Relaxed surfaces of AlIn3As4 (R3m)

Miller indices refer to the conventional cell with roughly a = 4.2 Å, c = 41.5 Å. A slab's termination, or an adsorbate's site, needn't be the most stable one. Unless it was free, the lattice is the bulk crystal's, which may come from another functional.

A (11-20) slab (5 Al, 20 As and 15 In atoms), relaxed in r2SCAN:
40
Lattice="7.3449 0 0 2.4483 13.8754 0 0 0 22.8211" pbc="T T F"
As 2.368 6.088 6.813
As 4.82 9.692 6.841
As 7.264 2.462 6.876
As 7.362 13.251 7.202
In 2.178 3.579 7.543
In 4.635 7.168 7.53
In 7.086 10.699 7.631
Al 7.108 0.243 7.828
In 6.219 3.331 9.168
As 6.218 5.98 9.238
In 1.358 6.854 9.155
In 3.804 10.45 9.189
As 3.748 2.443 9.283
As 8.697 9.499 9.272
Al 6.244 13.861 9.316
As 3.815 13.113 9.386
As 7.384 2.461 11.411
In 2.519 3.383 11.411
As 2.509 6.024 11.411
In 5.008 6.891 11.411
As 4.978 9.551 11.411
In 7.463 10.452 11.411
As 7.439 13.134 11.411
Al 2.535 13.861 11.411
As 3.815 13.113 13.435
As 3.748 2.443 13.539
As 8.697 9.499 13.549
Al 6.244 13.861 13.505
As 6.218 5.98 13.583
In 3.804 10.45 13.633
In 6.219 3.331 13.653
In 1.358 6.854 13.666
Al 7.108 0.243 14.993
In 7.086 10.699 15.191
In 2.178 3.579 15.278
In 4.635 7.168 15.291
As 7.362 13.251 15.619
As 7.264 2.462 15.945
As 2.368 6.088 16.008
As 4.82 9.692 15.98

A (1 0 -1 16) slab (5 Al, 20 As and 15 In atoms), relaxed in r2SCAN with the first 8 atoms held:
40
Lattice="4.2406 0 0 0 24.0031 0 0 0 23.0799" pbc="T T F"
As 0 13.622 11.416
In 2.12 3.033 11.54
As 0 7.553 11.512
In 2.12 9.091 11.459
Al 2.12 15.034 11.541
As 0 1.499 11.588
In 2.12 20.983 11.614
As 0 19.447 11.664
As 0 1.249 6.977
As 0 19.21 7.016
As 0 13.186 7.134
As 0 7.815 7.189
In 2.12 2.58 7.673
In 2.12 20.524 7.729
In 2.12 14.518 7.805
Al 2.12 8.892 7.896
In 0 0.041 9.348
As 2.12 4.572 9.349
In 0 6.146 9.254
As 2.12 10.791 9.41
Al 0 12.143 9.373
In 0 18.02 9.403
As 2.12 16.461 9.533
As 2.12 22.483 9.454
As 2.12 16.594 13.483
As 2.12 10.619 13.623
Al 0 17.96 13.632
As 2.12 4.598 13.675
In 0 12.179 13.685
In 0 6.159 13.792
As 2.12 22.46 13.829
In 0 0.035 13.864
Al 2.12 20.415 15.132
In 2.12 14.718 15.313
In 2.12 2.662 15.417
In 2.12 8.714 15.393
As 0 19.271 15.715
As 0 7.41 16.141
As 0 13.42 16.053
As 0 1.361 16.17

A (11-23) slab (5 Al, 20 As and 15 In atoms), relaxed in r2SCAN with the first 16 atoms held:
40
Lattice="7.3449 0 0 -1.2241 14.0364 0 0 0 24.4187" pbc="T T F"
As 2.448 5.339 10.282
In 4.897 6.255 10.422
As 4.897 8.86 10.82
In 0 9.781 10.961
As 0 12.405 11.362
Al 2.448 13.111 11.47
As 3.672 1.497 11.84
In 6.121 2.415 11.98
As 6.121 5.019 12.378
In 1.224 5.934 12.518
As 1.224 8.54 12.916
In 3.672 9.46 13.057
As 3.672 12.085 13.458
Al 6.121 12.79 13.566
As 0 1.177 13.936
In 2.448 2.095 14.076
As 3.491 2.187 7.39
As 0.136 12.627 7.418
As 5.875 5.814 7.974
Al 2.051 13.882 8.02
In 5.731 3.214 8.235
As 0.907 9.407 8.441
In 0.823 6.771 8.769
In 3.23 10.155 9.253
Al -1.08 13.376 9.343
As 3.777 12.722 9.376
As -0.003 1.793 9.726
In 2.458 2.723 9.769
As 2.444 4.719 14.528
In 4.96 5.551 14.685
As 5.046 8.227 14.979
Al 2.048 12.893 15.109
In 0.181 9.319 15.228
As -0.105 11.9 15.6
In 5.74 2.042 15.796
As 3.445 0.946 16.292
In 0.779 5.533 16.361
As 5.864 4.416 16.923
In 3.399 8.108 16.956
As 0.899 7.934 17.465

A (1 0 -1 10) slab (4 Al, 16 As and 12 In atoms), relaxed in r2SCAN with the first 13 atoms held:
32
Lattice="4.2406 0 0 0 18.5035 0 0 0 24.3466" pbc="T T F"
As 0 10.65 10.047
In 0 3.046 10.226
In 2.12 12.156 10.351
As 2.12 7.467 11.223
As 0 16.561 11.362
Al 0 8.812 11.669
In 2.12 18.065 11.668
As 0 3.968 12.678
As 2.12 13.079 12.801
In 2.12 5.476 12.98
In 0 14.585 13.105
As 0 9.896 13.977
As 2.12 0.487 14.116
As 2.12 7.913 7.041
As 0 17.272 6.957
In 2.12 18.359 7.915
In 0 9.017 7.975
As 2.12 13.853 8.393
As 0 5 8.539
In 0 15.33 8.828
Al 2.12 6.247 8.904
As 2.12 1.518 9.971
Al 2.12 11.223 14.413
In 0 2.054 14.538
In 0 7.784 15.413
In 2.12 16.841 15.489
As 2.12 6.34 15.643
As 0 15.4 15.815
Al 0 13.075 16.514
In 2.12 4.011 16.845
As 2.12 11.869 16.81
As 0 2.592 17.193
